Relaxed structures from a DFT study of F on O's site next to P on Si's site in SiO2 (P3221)

They can include metastable forms and reference structures, such as a clean host or a free molecule. Learned potentials proposed many of the starting structures, and made any amorphous part.

A periodic cell (FO95PSi47), relaxed in HSE06:
144
Lattice="-12.4556 4.3147 0 -2.4911 -12.9442 0 7.4733 4.3147 10.9336" pbc="T T T"
Si -6.24 -10.707 0.022
Si -8.706 -6.363 0.011
Si -3.695 -6.338 0.008
Si -1.214 -2.095 0.015
Si -6.182 -2.045 0.025
P -13.514 -7.555 0.616
O -7.275 -6.108 0.703
O -2.27 -6.116 0.723
O -9.733 -1.796 0.704
O -4.76 -1.782 0.731
O -7.258 2.52 0.709
O -2.402 -11.032 0.838
O -4.871 -10.369 0.789
O -12.277 2.483 0.772
O -12.397 -6.407 0.917
O -9.77 -6.817 1.134
O -4.775 -6.819 1.104
O -2.297 -2.597 1.094
O -12.223 -2.519 1.097
O -4.811 1.697 1.106
O -9.756 1.831 1.076
O -7.248 -2.487 1.153
Si -3.709 -10.868 1.776
Si -6.198 -6.566 1.814
Si -1.178 -6.567 1.823
Si -8.685 -2.25 1.84
Si -3.689 -2.273 1.83
Si -6.208 2.027 1.828
Si -11.148 2.063 1.846
Si -11.149 -6.647 1.94
O -6.676 -7.935 2.511
O -9.162 -3.623 2.533
O -6.733 0.687 2.541
O -1.616 0.684 2.491
O -1.643 -7.918 2.554
O -4.201 -3.615 2.55
O -11.583 0.68 2.551
O -11.436 -8.009 2.758
O -3.473 -9.759 2.915
O -11.052 -5.394 2.948
O -6.07 -5.415 2.937
O -1.022 -5.406 2.932
O -3.484 -1.115 2.932
O -6.022 3.182 2.935
O -8.595 -1.101 2.97
O 1.482 -1.143 3.004
Si -7.582 -8.653 3.634
Si -2.585 -8.632 3.641
Si -2.539 -0.011 3.623
Si -10.081 -4.321 3.659
Si -5.131 -4.323 3.658
Si -0.075 -4.324 3.657
Si -7.651 -0.001 3.671
Si -10.062 4.284 3.728
O -3.566 -7.553 4.33
O -3.48 1.089 4.33
O 1.436 1.135 4.302
O -8.526 -7.576 4.368
O -10.979 -3.221 4.413
O -6.067 -3.231 4.383
O -1.016 -3.226 4.367
O -8.569 1.108 4.395
O -9.135 -5.05 4.74
O -1.593 -0.696 4.737
O -4.119 3.606 4.724
O -1.668 -9.306 4.785
O -4.183 -5.031 4.753
O 0.851 -5.02 4.78
O -6.698 -0.702 4.765
O -9.271 3.603 4.947
Si -3.682 -6.395 5.447
Si -3.645 2.246 5.44
Si -8.657 -6.404 5.465
Si 1.332 -6.369 5.515
Si -1.149 -2.061 5.474
Si -6.181 -2.05 5.476
Si -8.687 2.235 5.544
Si 1.314 2.261 5.456
O -2.248 -6.139 6.133
O -4.738 -1.755 6.128
O -7.23 2.571 6.144
O -7.228 -6.13 6.156
O 0.269 -1.826 6.205
O -2.238 2.511 6.174
O 2.74 2.507 6.161
O -9.715 -1.78 6.252
O -4.741 1.794 6.534
O -4.733 -6.847 6.583
O 0.246 -6.817 6.619
O -7.214 -2.499 6.63
O -2.256 -2.493 6.568
O 0.254 1.774 6.571
O -7.23 6.099 6.594
O 2.762 -2.595 6.697
Si -6.157 2.084 7.24
Si -6.16 -6.577 7.276
Si -1.199 -6.567 7.282
Si 1.317 -2.279 7.348
Si -3.686 -2.216 7.259
Si -1.165 2.043 7.283
Si 3.801 2.063 7.293
Si -8.63 -2.248 7.355
O -6.712 0.723 7.89
O -1.671 -7.928 8
O 3.354 -7.937 8.044
O -4.215 -3.567 7.959
O -1.645 0.682 7.995
O 3.301 0.719 8.024
O -4.146 5.009 7.992
O 0.799 -3.622 8.065
O -6.038 -5.403 8.378
O -1.118 -5.389 8.38
O -3.552 -1.066 8.375
O 1.448 -1.097 8.438
O -6.003 3.204 8.389
O -1.028 3.197 8.398
O 3.94 3.236 8.391
O 3.979 -5.428 8.496
Si 2.387 -8.631 9.133
Si -5.083 -4.317 9.082
Si -0.185 -4.316 9.135
Si -2.612 0.016 9.101
Si 2.368 0.023 9.139
Si -7.601 0.1 9.074
Si -5.084 4.317 9.104
Si -0.107 4.306 9.11
O 1.453 -7.521 9.827
O -1.123 -3.207 9.829
O 3.889 -3.139 9.776
O -3.543 1.136 9.784
O 1.411 1.109 9.845
O -6.031 5.416 9.8
O -1.066 5.382 9.822
O -5.993 -3.253 9.923
O -4.093 -5.031 10.133
O -1.713 -0.684 10.241
F -6.582 -0.381 10.166
O -4.158 3.64 10.235
O 0.828 3.629 10.234
O 0.702 -5.041 10.266
O 3.311 -0.639 10.268
O 5.779 3.597 10.263
Si -3.68 2.267 10.924
Si -1.189 6.564 10.908

A periodic cell (FO95PSi47, charge -2), relaxed in HSE06:
144
Lattice="-12.4556 4.3147 0 -2.4911 -12.9442 0 7.4733 4.3147 10.9336" pbc="T T T"
Si -8.62 -6.323 0.003
Si -6.214 -2.109 0.038
O -4.803 -10.412 0.653
O -12.217 -6.099 0.735
O -2.264 -6.118 0.699
O -9.783 -1.81 0.72
O -12.253 2.489 0.742
O -7.248 2.51 0.718
O -7.229 -6.021 0.77
O -4.785 -1.92 0.755
O -2.266 -2.66 0.955
O -9.735 1.772 1.048
O -2.283 -11.041 1.092
O -9.703 -6.791 1.104
O -4.754 -6.822 1.103
O -12.243 -2.585 1.102
O -7.302 -2.525 1.156
O -4.762 1.795 1.154
Si -3.717 -10.806 1.783
Si -11.12 -6.551 1.827
Si -1.184 -6.554 1.815
Si -3.612 -2.356 1.771
Si -8.728 -2.24 1.849
Si -11.136 2.043 1.798
Si -6.186 2.082 1.847
Si -6.146 -6.542 1.852
O -11.548 -7.946 2.506
O -6.649 -7.927 2.494
O -1.631 0.768 2.526
O -1.71 -7.867 2.589
O -4.04 -3.682 2.591
O -9.204 -3.557 2.647
O -11.558 0.721 2.6
O -6.659 0.736 2.592
O -1.006 -5.335 2.837
O -3.41 -1.146 2.821
O -3.636 -9.61 2.863
O 1.486 -1.067 2.865
O -8.569 -1.042 2.91
O -6.052 3.272 2.932
O -11.001 -5.423 2.971
O -5.931 -5.444 3.012
Si -7.539 -8.625 3.642
Si -2.556 -0.021 3.585
Si -10.033 4.321 3.596
Si -2.686 -8.574 3.664
Si -4.973 -4.356 3.726
Si -10.116 -4.314 3.748
Si -0.062 -4.338 3.67
Si -7.618 0.005 3.662
O -3.56 1.018 4.288
O 1.51 1.138 4.273
O -8.374 -7.502 4.421
O -3.589 -7.492 4.446
O -5.929 -3.232 4.377
O -1.016 -3.242 4.375
O -8.566 1.082 4.384
O -11.104 -3.305 4.511
O -1.798 -9.378 4.74
O 0.911 -5.051 4.727
O -6.695 -0.745 4.749
O -1.634 -0.718 4.711
O -9.149 3.612 4.737
O -4.095 3.555 4.681
O -9.143 -5.04 4.817
O -4.071 -5.008 4.889
Si -3.658 2.186 5.407
Si 1.243 2.229 5.429
Si -3.206 -6.262 5.467
O -1.582 -6.068 5.478
Si -6.154 -2.076 5.476
Si -1.192 -2.075 5.463
Si -8.669 2.265 5.471
Si -8.742 -6.422 5.56
Si 1.259 -6.385 5.581
O -9.68 -1.83 6.131
O -2.209 2.409 6.06
O -7.236 2.52 6.127
O 0.213 -1.8 6.201
O -4.763 -1.719 6.203
O 2.58 2.603 6.232
O -7.508 5.929 6.367
O 0.194 1.603 6.474
O -4.775 1.723 6.462
O -7.578 -6.137 6.615
O -7.215 -2.582 6.576
O -2.298 -2.504 6.56
O 2.723 -2.47 6.607
O 0.312 -6.68 6.824
O -3.186 -6.514 7.055
Si -1.377 -6.487 7.154
Si -1.168 2.032 7.231
Si -6.113 2.18 7.243
Si 1.286 -2.275 7.304
Si -8.633 -2.241 7.272
Si -3.706 -2.247 7.305
Si 3.689 2.043 7.256
P -6.298 -6.765 7.47
O 0.845 -3.656 7.985
O -4.26 -3.602 7.968
O -1.692 0.729 8.019
O 3.159 0.722 8.003
O -1.407 -7.889 8.078
O 3.329 -7.845 8.088
O -6.59 0.884 8.082
F -3.518 3.575 8.085
O -1.252 -5.225 8.236
O -0.836 3.224 8.245
O -5.942 3.472 8.159
O -8.43 -1.007 8.29
O 4.037 3.178 8.334
O -3.521 -1.116 8.442
O -6.136 -5.489 8.521
O 1.379 -1.147 8.451
Si -4.758 4.414 8.869
Si -0.192 -4.338 9.026
Si 0.033 4.329 9.037
Si 2.405 -8.659 9.123
Si -5.118 -4.385 9.094
Si -2.62 0.035 9.132
Si 2.31 -0.031 9.137
Si -7.523 0.053 9.085
O -5.875 5.445 9.663
O -0.97 -3.159 9.829
O -3.576 1.123 9.821
O -0.973 5.329 9.822
O 1.399 -7.66 9.886
O -6.004 -3.276 9.884
O 3.929 -3.265 9.856
O 1.351 1.003 9.901
O 0.689 -5.146 10.118
O -6.576 -0.713 10.144
O -4.106 -5.06 10.156
O 3.316 -0.721 10.19
O -1.659 -0.648 10.241
O 0.861 3.558 10.216
O 5.821 3.59 10.236
O -4.275 3.69 10.331
Si 6.335 2.17 10.827
Si 1.242 -6.431 10.904
Si -6.147 -2.057 10.92
Si 3.799 -2.068 10.925
Si -3.74 2.308 10.919
Si -1.162 6.52 10.88

A periodic cell (FO95PSi47), relaxed in DD-r2SCAN (41.7% exact exchange):
144
Lattice="-12.2604 4.2471 0 -2.4521 -12.7414 0 7.3562 4.2471 10.7833" pbc="T T T"
Si -6.142 -10.506 0.015
Si -8.55 -6.222 0.002
Si -3.61 -6.215 0.009
Si -6.068 -1.986 0.015
Si -1.183 -2.041 0.004
P -13.291 -7.415 0.592
O -7.101 -6 0.636
O -9.527 -1.758 0.644
O -7.084 2.484 0.643
O -4.766 -10.167 0.735
O -2.177 -5.995 0.677
O -4.634 -1.747 0.671
O -12.034 2.435 0.708
O -2.33 -10.808 0.854
O -12.15 -6.317 0.877
O -4.643 -6.705 1.128
O -2.211 -2.563 1.108
O -11.975 -2.482 1.109
O -4.687 1.665 1.126
O -9.544 1.816 1.085
O -9.552 -6.687 1.158
O -7.084 -2.439 1.167
Si -3.653 -10.688 1.744
Si -6.084 -6.477 1.779
Si -1.135 -6.479 1.793
Si -3.616 -2.256 1.796
Si -8.533 -2.229 1.805
Si -10.95 2.016 1.808
Si -6.099 1.977 1.795
Si -10.942 -6.558 1.925
O -6.597 -7.843 2.426
O -1.616 0.652 2.4
O -1.642 -7.828 2.469
O -9.034 -3.599 2.454
O -4.162 -3.594 2.469
O -11.403 0.635 2.477
O -6.659 0.643 2.462
O -11.243 -7.925 2.7
O -3.457 -9.629 2.921
O -6.005 -5.362 2.927
O -1.006 -5.361 2.932
O -3.449 -1.128 2.917
O -5.956 3.102 2.923
O -10.893 -5.337 2.955
O -8.491 -1.116 2.957
O 1.444 -1.15 2.983
Si -7.493 -8.505 3.573
Si -2.569 -8.485 3.587
Si -9.938 -4.236 3.611
Si -5.082 -4.246 3.601
Si -0.083 -4.245 3.604
Si -7.566 0.008 3.613
Si -2.523 0.004 3.556
Si -9.916 4.219 3.675
O -3.529 -7.381 4.23
O -3.451 1.124 4.216
O 1.407 1.165 4.19
O -8.422 -7.399 4.255
O -10.818 -3.106 4.314
O -6 -3.127 4.277
O -1.017 -3.121 4.251
O -8.472 1.14 4.288
O -1.656 -9.112 4.743
O -9.001 -4.907 4.719
O -4.145 -4.9 4.722
O -6.627 -0.638 4.734
O -1.584 -0.627 4.691
O -4.084 3.604 4.689
O 0.827 -4.875 4.761
O -9.153 3.587 4.923
Si -8.503 -6.269 5.384
Si -3.609 -6.258 5.367
Si 1.334 -6.226 5.445
Si -6.074 -1.982 5.393
Si -1.118 -1.994 5.382
Si -3.576 2.244 5.352
Si 1.314 2.254 5.366
Si -8.546 2.221 5.468
O -7.06 -6.033 6.025
O -2.162 -6.025 6.001
O -4.621 -1.701 5.995
O -7.08 2.521 6.026
O -2.154 2.483 6.036
O 2.748 2.478 6.033
O 0.307 -1.788 6.077
O -9.509 -1.731 6.145
O -4.604 -6.734 6.527
O -2.181 -2.445 6.493
O 0.299 1.746 6.495
O -4.62 1.766 6.469
O -7.066 6.009 6.533
O 0.291 -6.695 6.564
O 2.755 -2.563 6.633
O -7.048 -2.457 6.572
Si -3.618 -2.188 7.143
Si -6.045 2.025 7.138
Si -6.045 -6.495 7.17
Si -1.169 -6.478 7.172
Si 1.303 -2.264 7.24
Si -1.13 1.991 7.163
Si 3.757 2.013 7.187
Si -8.47 -2.228 7.261
O -1.665 -7.843 7.834
O -4.183 -3.537 7.787
O -1.64 0.631 7.826
O -6.611 0.666 7.752
O -4.099 4.888 7.837
O -8.974 -3.602 7.897
O 0.752 -3.604 7.909
O 3.231 0.67 7.87
O -5.966 -5.358 8.295
O -1.144 -5.338 8.297
O -3.517 -1.083 8.29
O -5.933 3.114 8.304
O -1.031 3.104 8.306
O 3.854 3.151 8.309
O 3.921 -5.386 8.432
O 1.4 -1.117 8.351
Si -5.023 -4.243 8.94
Si 2.326 -8.489 9.005
Si -0.226 -4.239 9.002
Si -2.593 0.027 8.962
Si 2.309 0.022 9.005
Si -7.476 0.088 8.961
Si -0.127 4.238 8.969
Si -5.031 4.253 8.97
O 1.408 -7.352 9.648
O -1.141 -3.1 9.647
O 3.834 -3.066 9.627
O -3.504 1.174 9.594
O -1.072 5.336 9.633
O -5.968 5.377 9.609
O 1.369 1.129 9.669
O -5.917 -3.176 9.766
O -4.025 -4.905 10
O -1.702 -0.612 10.128
O 3.244 -0.597 10.147
F -6.452 -0.333 10.053
O -4.12 3.634 10.128
O 0.799 3.617 10.115
O 0.642 -4.915 10.159
O 5.665 3.586 10.16
Si -1.146 6.488 10.737
Si -3.604 2.262 10.762

A periodic cell (FO95PSi47, charge -2), relaxed in DD-r2SCAN (41.7% exact exchange):
144
Lattice="-12.2604 4.2471 0 -2.4521 -12.7414 0 7.3562 4.2471 10.7833" pbc="T T T"
Si -3.607 -6.265 0.001
Si -8.46 -6.205 0.018
Si -6.093 -2.06 0.057
O -4.661 -10.237 0.622
O -2.169 -6.04 0.634
O -11.963 -5.994 0.666
O -7.058 -5.935 0.747
O -4.641 -1.907 0.704
O -9.554 -1.781 0.669
O -11.98 2.451 0.663
O -7.06 2.488 0.666
O -2.152 -2.625 0.997
O -2.179 -10.867 1.123
O -9.498 -6.696 1.136
O -11.984 -2.504 1.137
O -9.504 1.757 1.099
O -4.614 -6.717 1.158
O -7.12 -2.495 1.207
O -4.622 1.763 1.178
Si -3.623 -10.656 1.769
Si -10.934 -6.472 1.795
Si -1.147 -6.463 1.79
Si -3.521 -2.348 1.758
Si -8.567 -2.232 1.835
Si -10.936 1.989 1.769
Si -6.06 2.026 1.82
Si -6.025 -6.464 1.855
O -11.412 -7.86 2.424
O -6.542 -7.847 2.457
O -1.687 -7.778 2.524
O -3.986 -3.671 2.536
O -11.402 0.66 2.504
O -6.578 0.681 2.508
O -1.604 0.708 2.451
O -9.083 -3.55 2.578
O -1.039 -5.272 2.835
O -3.369 -1.167 2.831
O -3.58 -9.503 2.879
O -8.459 -1.07 2.925
O 1.422 -1.098 2.875
O -5.965 3.173 2.935
O -10.864 -5.38 2.962
O -5.862 -5.391 3.03
Si -2.53 -0.011 3.538
Si -9.919 4.259 3.544
Si -7.447 -8.491 3.611
Si -2.65 -8.432 3.628
Si -0.089 -4.258 3.614
Si -7.524 0.014 3.613
Si -4.915 -4.281 3.694
Si -9.999 -4.247 3.697
O -3.514 1.069 4.178
O 1.434 1.164 4.164
O -8.294 -7.338 4.303
O -5.852 -3.129 4.29
O -1.017 -3.128 4.272
O -8.458 1.124 4.277
O -3.542 -7.328 4.361
O -10.973 -3.203 4.402
O -1.77 -9.174 4.736
O 0.877 -4.911 4.696
O -6.606 -0.673 4.729
O -1.629 -0.646 4.701
O -4.078 3.55 4.708
O -9.038 3.618 4.712
O -9.056 -4.924 4.805
O -4.024 -4.882 4.876
Si -3.591 2.169 5.349
Si -3.166 -6.141 5.413
O -1.556 -5.946 5.426
Si -6.043 -2.004 5.409
Si -1.151 -2.005 5.394
Si 1.245 2.216 5.356
Si -8.52 2.269 5.39
Si -8.589 -6.299 5.486
Si 1.239 -6.256 5.5
O -9.502 -1.807 6.016
O -2.135 2.366 5.963
O -7.068 2.498 5.984
O 0.27 -1.76 6.081
O -4.636 -1.681 6.095
O 2.623 2.53 6.086
O -7.357 -6.029 6.44
O -4.663 1.645 6.405
O 0.249 1.589 6.432
O -7.298 5.82 6.38
O -7.062 -2.519 6.526
O -2.203 -2.459 6.513
O 2.739 -2.42 6.559
O 0.327 -6.574 6.747
O -3.13 -6.443 6.975
Si -1.347 -6.408 7.075
Si -1.132 1.979 7.148
Si -6.015 2.1 7.132
Si 1.289 -2.258 7.208
Si -8.502 -2.246 7.173
Si -3.624 -2.226 7.212
Si 3.649 1.967 7.173
P -6.162 -6.682 7.357
O -4.195 -3.579 7.827
O 0.818 -3.64 7.832
O 3.247 -7.812 7.903
O 3.079 0.646 7.858
O -1.675 0.672 7.89
O -6.566 0.803 7.896
O -1.374 -7.819 7.956
F -3.478 3.471 7.96
O -5.86 3.347 8.091
O -1.244 -5.186 8.178
O -0.838 3.134 8.195
O 3.897 -5.318 8.253
O 3.911 3.072 8.29
O -6.039 -5.435 8.42
O 1.331 -1.181 8.39
O -3.481 -1.135 8.376
Si -4.693 4.331 8.733
Si -0.195 -4.265 8.913
Si 0.024 4.259 8.936
Si 2.339 -8.542 8.997
Si -5.051 -4.31 8.967
Si -7.465 0.039 8.961
Si -2.594 0.032 9.025
Si 2.24 -0.036 9.026
O -5.802 5.372 9.492
O 1.381 -7.492 9.718
O -5.936 -3.18 9.698
O 3.814 -3.173 9.683
O -0.962 -3.064 9.662
O 1.297 1.032 9.732
O -3.54 1.136 9.669
O -0.971 5.289 9.665
O 0.684 -5.011 10.032
O -6.507 -0.651 10.044
O -4.061 -4.934 10.061
O 3.23 -0.666 10.114
O 0.831 3.548 10.148
O 5.716 3.549 10.12
O -1.645 -0.599 10.158
O -4.173 3.682 10.197
Si 6.266 2.142 10.672
Si -1.113 6.45 10.74
Si 1.258 -6.302 10.764
Si -6.031 -1.996 10.762
Si -3.644 2.305 10.772

A periodic cell (FO95PSi47), relaxed in r2SCAN:
144
Lattice="-12.2978 4.2601 0 -2.4596 -12.7802 0 7.3787 4.2601 10.8319" pbc="T T T"
Si -6.158 -10.525 0.016
Si -8.561 -6.229 0.001
Si -3.612 -6.228 0.01
Si -6.077 -1.985 0.013
P -13.321 -7.43 0.598
O -7.083 -6.006 0.609
O -9.529 -1.751 0.626
O -4.615 -1.75 0.646
O -7.075 2.497 0.622
O -4.762 -10.175 0.721
O -2.152 -6.001 0.654
O -12.035 2.449 0.673
O -2.315 -10.795 0.881
O -12.145 -6.324 0.853
O -2.182 -2.581 1.139
O -11.982 -2.509 1.139
O -9.541 1.806 1.117
O -9.533 -6.719 1.194
O -4.624 -6.736 1.163
O -7.076 -2.451 1.195
O -4.673 1.654 1.154
Si -3.667 -10.718 1.76
Si -6.093 -6.504 1.787
Si -1.133 -6.514 1.801
Si -3.616 -2.275 1.802
Si -8.551 -2.242 1.814
Si -10.977 2.011 1.812
Si -6.11 1.972 1.804
Si -10.953 -6.59 1.937
O -6.622 -7.891 2.414
O -9.059 -3.636 2.446
O -1.624 0.631 2.388
O -1.66 -7.886 2.451
O -4.172 -3.635 2.458
O -11.447 0.612 2.466
O -6.682 0.615 2.451
O -11.264 -7.981 2.7
O -3.483 -1.146 2.95
O -3.508 -9.671 2.973
O -10.936 -5.372 2.995
O -6.045 -5.393 2.961
O -1.031 -5.402 2.97
O 1.422 -1.161 3.004
O -8.539 -1.135 2.994
O -5.995 3.094 2.96
Si -7.529 -8.527 3.589
Si -2.594 -8.506 3.606
Si -5.109 -4.255 3.617
Si -0.1 -4.259 3.621
Si -9.972 -4.245 3.632
Si -7.602 0.011 3.63
Si -2.543 0.006 3.57
Si -9.957 4.235 3.687
O -3.561 -7.375 4.228
O -1.051 -3.116 4.246
O -3.485 1.149 4.209
O 1.395 1.193 4.178
O -8.473 -7.399 4.25
O -10.871 -3.094 4.311
O -6.039 -3.109 4.267
O -8.521 1.168 4.28
O -1.597 -0.602 4.734
O -4.103 3.648 4.734
O -1.668 -9.109 4.787
O -9.025 -4.886 4.772
O -4.168 -4.88 4.774
O 0.823 -4.858 4.807
O -6.654 -0.606 4.782
O -9.201 3.624 4.97
Si -8.523 -6.276 5.411
Si -3.616 -6.26 5.396
Si -6.088 -1.974 5.417
Si -1.122 -1.992 5.406
Si -3.584 2.263 5.375
Si 1.322 2.272 5.386
Si 1.343 -6.232 5.471
Si -8.572 2.24 5.49
O -7.053 -6.048 6.033
O -2.143 -6.025 6.008
O -4.613 -1.692 6.004
O -7.083 2.548 6.03
O -2.139 2.501 6.045
O 2.78 2.497 6.039
O 0.329 -1.789 6.082
O -9.514 -1.72 6.155
O -2.168 -2.466 6.546
O 0.323 1.733 6.538
O -4.615 1.761 6.516
O -4.589 -6.766 6.584
O 0.315 -6.725 6.616
O -7.044 -2.478 6.619
O -7.064 6.019 6.585
O 2.786 -2.584 6.679
Si -6.057 -6.534 7.206
Si -1.169 -6.507 7.205
Si -3.629 -2.207 7.179
Si -6.064 2.022 7.167
Si -1.129 1.98 7.194
Si 3.771 2.009 7.22
Si 1.309 -2.286 7.269
Si -8.49 -2.246 7.294
O -1.677 -7.898 7.841
O -4.209 -3.579 7.796
O -6.647 0.639 7.753
O -1.652 0.597 7.836
O -9.008 -3.643 7.907
O 0.75 -3.649 7.919
O 3.235 0.642 7.882
O -4.115 4.864 7.851
O -6.009 -5.402 8.36
O -1.174 -5.376 8.36
O -3.553 -1.111 8.358
O 1.38 -1.142 8.408
O -5.978 3.1 8.366
O -1.051 3.085 8.368
O 3.838 3.143 8.37
O 3.92 -5.427 8.498
Si 2.318 -8.514 9.045
Si -5.053 -4.262 8.982
Si -0.241 -4.252 9.043
Si -2.613 0.024 9.004
Si 2.303 0.017 9.044
Si -7.504 0.085 8.999
Si -0.137 4.245 9.007
Si -5.062 4.26 9.011
O -3.534 1.197 9.613
O -6.012 5.41 9.624
O 1.391 -7.352 9.666
O -1.165 -3.085 9.663
O 3.824 -3.07 9.655
O 1.349 1.144 9.691
O -1.098 5.361 9.656
O -5.959 -3.169 9.793
O -4.035 -4.898 10.064
F -6.452 -0.307 10.101
O 0.632 -4.9 10.232
O -1.712 -0.584 10.201
O 3.25 -0.578 10.211
O 5.676 3.625 10.227
O -4.145 3.67 10.202
O 0.806 3.655 10.178
Si 6.2 2.222 10.83
Si -3.61 2.277 10.813
Si -1.14 6.511 10.785

A periodic cell (FO95PSi47, charge -2), relaxed in r2SCAN:
144
Lattice="-12.2978 4.2601 0 -2.4596 -12.7802 0 7.3787 4.2601 10.8319" pbc="T T T"
Si -3.616 -6.278 0.003
Si -8.485 -6.219 0.02
Si -6.099 -2.059 0.059
O -4.641 -10.248 0.615
O -2.145 -6.066 0.602
O -11.972 -5.994 0.639
O -9.543 -1.773 0.636
O -11.983 2.477 0.631
O -7.05 2.516 0.645
O -7.054 -5.959 0.728
O -4.622 -1.907 0.685
O -2.122 -2.631 1.053
O -9.501 1.767 1.137
O -2.153 -10.916 1.155
O -4.598 -6.753 1.194
O -9.505 -6.735 1.165
O -11.982 -2.51 1.161
O -7.108 -2.529 1.233
O -4.605 1.757 1.197
Si -3.62 -10.703 1.785
Si -10.968 -6.505 1.799
Si -1.137 -6.495 1.79
Si -3.527 -2.362 1.782
Si -8.583 -2.257 1.832
Si -10.966 1.989 1.774
Si -6.068 2.016 1.822
Si -6.038 -6.501 1.868
O -11.47 -7.914 2.402
O -1.613 0.673 2.437
O -6.564 -7.905 2.461
O -1.677 -7.838 2.508
O -4.007 -3.709 2.539
O -9.121 -3.6 2.545
O -11.446 0.631 2.476
O -6.603 0.645 2.48
O -3.594 -9.561 2.929
O -1.071 -5.303 2.86
O -3.419 -1.181 2.884
O 1.389 -1.122 2.918
O -10.929 -5.421 2.995
O -8.504 -1.105 2.958
O -5.998 3.148 2.975
O -5.913 -5.425 3.065
Si -7.489 -8.521 3.635
Si -2.648 -8.459 3.645
Si -0.102 -4.268 3.62
Si -7.559 0.011 3.62
Si -2.554 -0.004 3.56
Si -9.972 4.272 3.558
Si -10.046 -4.262 3.699
Si -4.955 -4.295 3.716
O -3.538 1.114 4.172
O 1.407 1.187 4.16
O -8.375 -7.35 4.285
O -3.556 -7.327 4.349
O -5.905 -3.122 4.29
O -1.036 -3.111 4.259
O -8.507 1.147 4.256
O -11.028 -3.189 4.382
O 0.887 -4.89 4.726
O -1.754 -9.164 4.79
O -9.092 -4.909 4.837
O -6.63 -0.64 4.77
O -1.644 -0.613 4.75
O -4.109 3.6 4.781
O -9.072 3.66 4.751
O -4.062 -4.876 4.928
Si -3.178 -6.15 5.436
Si -6.059 -1.994 5.435
Si -1.146 -1.997 5.415
Si -3.6 2.192 5.387
Si 1.27 2.235 5.383
Si -8.542 2.285 5.403
Si -8.595 -6.3 5.497
Si 1.246 -6.264 5.513
O -1.555 -5.92 5.457
O -9.513 -1.809 6.025
O -2.118 2.385 5.983
O -7.066 2.511 5.978
O -4.622 -1.676 6.096
O 0.3 -1.747 6.084
O 2.69 2.525 6.077
O -7.284 -6.02 6.366
O -4.661 1.617 6.451
O 0.289 1.601 6.491
O -7.242 5.851 6.479
O -7.06 -2.522 6.585
O -2.179 -2.48 6.562
O 2.774 -2.444 6.598
O 0.34 -6.613 6.777
O -3.146 -6.505 7.006
Si -1.347 -6.445 7.111
Si -8.531 -2.274 7.209
Si 1.302 -2.273 7.236
Si -3.626 -2.242 7.241
Si -1.123 1.976 7.189
Si 3.685 1.961 7.216
Si -6.04 2.078 7.161
P -6.156 -6.705 7.383
O 0.814 -3.674 7.843
O -4.206 -3.616 7.837
O 3.254 -7.893 7.901
O -1.673 0.638 7.904
O 3.108 0.609 7.87
O -6.618 0.751 7.887
O -1.364 -7.878 7.993
F -3.508 3.479 7.974
O -1.258 -5.231 8.249
O -5.918 3.315 8.163
O 3.862 -5.376 8.337
O -0.865 3.122 8.276
O -3.509 -1.155 8.433
O 1.326 -1.201 8.444
O 3.874 3.066 8.369
O -6.097 -5.443 8.475
Si -4.741 4.344 8.766
Si 2.329 -8.569 9.039
Si -5.081 -4.312 9.006
Si -0.203 -4.274 8.957
Si -7.522 0.031 9.002
Si 0.015 4.271 8.991
Si -2.609 0.029 9.066
Si 2.246 -0.035 9.065
O -5.871 5.395 9.527
O 1.376 -7.47 9.726
O -5.979 -3.156 9.711
O 3.785 -3.162 9.696
O -0.997 -3.052 9.676
O 1.289 1.064 9.74
O -3.569 1.156 9.687
O -0.998 5.324 9.696
O 0.694 -4.974 10.114
O -4.083 -4.916 10.127
O -6.546 -0.613 10.121
O -1.655 -0.574 10.232
O 3.232 -0.638 10.194
O 0.827 3.591 10.238
O 5.715 3.587 10.197
O -4.188 3.721 10.251
Si 6.285 2.161 10.727
Si 1.278 -6.296 10.815
Si -6.046 -1.982 10.81
Si -3.641 2.328 10.812
Si -1.11 6.488 10.793
